Relaxed surfaces of Bi5S7 (C2/m)

Miller indices refer to the conventional cell with roughly a = 13.4 Å, b = 4.1 Å, c = 12.1 Å, beta = 105.4°. A slab's termination, or an adsorbate's site, needn't be the most stable one. Unless it was free, the lattice is the bulk crystal's, which may come from another functional.

A (001) slab (5 Bi and 7 S atoms), relaxed in RPBE with the first 7 atoms held:
12
Lattice="4.2275 0 0 -2.1138 6.7731 0 0 0 24.7807" pbc="T T F"
S 2.114 5.321 5.987
Bi 0 3.7 6.855
S 2.114 1.642 7.469
Bi 2.114 6.715 8.261
S 0 4.865 9.16
S 0 1.302 11.233
Bi 2.114 2.925 11.81
S 0 4.878 13.176
Bi 0 0.021 13.789
S 2.114 1.915 14.299
Bi 0 3.911 15.632
S 2.114 5.454 16.341

A (001) slab (10 Bi and 14 S atoms), relaxed in RPBE with the first 14 atoms held:
24
Lattice="2.1138 6.7731 0 -8.4551 0 0 0 0 24.7807" pbc="T T F"
S -6.341 5.321 5.987
S -2.114 5.321 5.987
Bi -4.228 3.7 6.855
Bi 0 3.7 6.855
S -6.341 1.642 7.469
S -2.114 1.642 7.469
Bi -6.341 6.715 8.261
Bi -2.114 6.715 8.261
S -4.228 4.865 9.16
S 0 4.865 9.16
S -4.228 1.302 11.233
S 0 1.302 11.233
Bi -6.341 2.925 11.81
Bi -2.114 2.925 11.81
S -4.234 4.913 13.182
S 0.017 4.879 13.156
Bi -8.442 0.04 13.797
Bi -4.22 0.02 13.779
S -6.328 1.912 14.306
S -2.125 1.942 14.3
Bi -4.203 3.927 15.642
Bi 0.025 3.924 15.613
S -6.333 5.459 16.345
S -2.091 5.457 16.338

A (001) slab with CO added as an adsorbate (10 Bi, 1 C, 1 O and 14 S atoms), relaxed in RPBE with the first 14 atoms held:
26
Lattice="2.1138 6.7731 0 -8.4551 0 0 0 0 24.7807" pbc="T T F"
S -6.341 5.438 5.91
S -2.114 5.438 5.91
Bi -4.228 3.881 6.591
Bi 0 3.881 6.591
S -6.341 1.898 7.98
S -2.114 1.898 7.98
Bi -4.228 0.003 8.474
Bi 0 0.003 8.474
S -4.228 4.842 9.039
S 0 4.842 9.039
Bi -6.341 2.925 10.471
Bi -2.114 2.925 10.471
S -4.228 1.302 11.048
S 0 1.302 11.048
S -4.935 4.668 13.064
S -0.708 4.661 13.081
Bi -2.587 6.537 13.95
Bi 1.631 6.55 13.95
S -7.076 1.462 14.872
S -2.841 1.453 14.875
Bi -4.735 3.517 15.39
Bi -0.503 3.514 15.418
S -2.785 5.178 16.227
S 1.458 5.18 16.225
C -0.675 1.986 18.964
O -0.753 1.349 19.905

A (001) slab with CO added as an adsorbate (10 Bi, 1 C, 1 O and 14 S atoms), relaxed in RPBE with the first 14 atoms held:
26
Lattice="2.1138 6.7731 0 -8.4551 0 0 0 0 24.7807" pbc="T T F"
S -6.341 5.321 5.987
S -2.114 5.321 5.987
Bi -4.228 3.7 6.855
Bi 0 3.7 6.855
S -6.341 1.642 7.469
S -2.114 1.642 7.469
Bi -6.341 6.715 8.261
Bi -2.114 6.715 8.261
S -4.228 4.865 9.16
S 0 4.865 9.16
S -4.228 1.302 11.233
S 0 1.302 11.233
Bi -6.341 2.925 11.81
Bi -2.114 2.925 11.81
S -4.209 4.895 13.182
S 0.007 4.905 13.183
Bi -4.213 0.038 13.787
Bi 0.008 0.034 13.784
S -6.338 1.94 14.297
S -2.099 1.929 14.299
Bi -4.207 3.943 15.639
Bi 0.022 3.945 15.646
S -6.328 5.481 16.349
S -2.092 5.479 16.348
C -4.083 2.005 19.049
O -4.065 1.417 20.025

A (001) slab (10 Bi and 14 S atoms), relaxed in RPBE with the first 14 atoms held:
24
Lattice="2.1138 6.7731 0 -8.4551 0 0 0 0 24.7807" pbc="T T F"
S -6.341 5.438 5.91
S -2.114 5.438 5.91
Bi -4.228 3.881 6.591
Bi 0 3.881 6.591
S -6.341 1.898 7.98
S -2.114 1.898 7.98
Bi -4.228 0.003 8.474
Bi 0 0.003 8.474
S -4.228 4.842 9.039
S 0 4.842 9.039
Bi -6.341 2.925 10.471
Bi -2.114 2.925 10.471
S -4.228 1.302 11.048
S 0 1.302 11.048
S -4.935 4.668 13.064
S -0.708 4.661 13.081
Bi -2.587 6.537 13.95
Bi 1.631 6.55 13.95
S -7.076 1.462 14.872
S -2.841 1.453 14.875
Bi -4.735 3.517 15.39
Bi -0.503 3.514 15.418
S -2.785 5.178 16.227
S 1.458 5.18 16.225
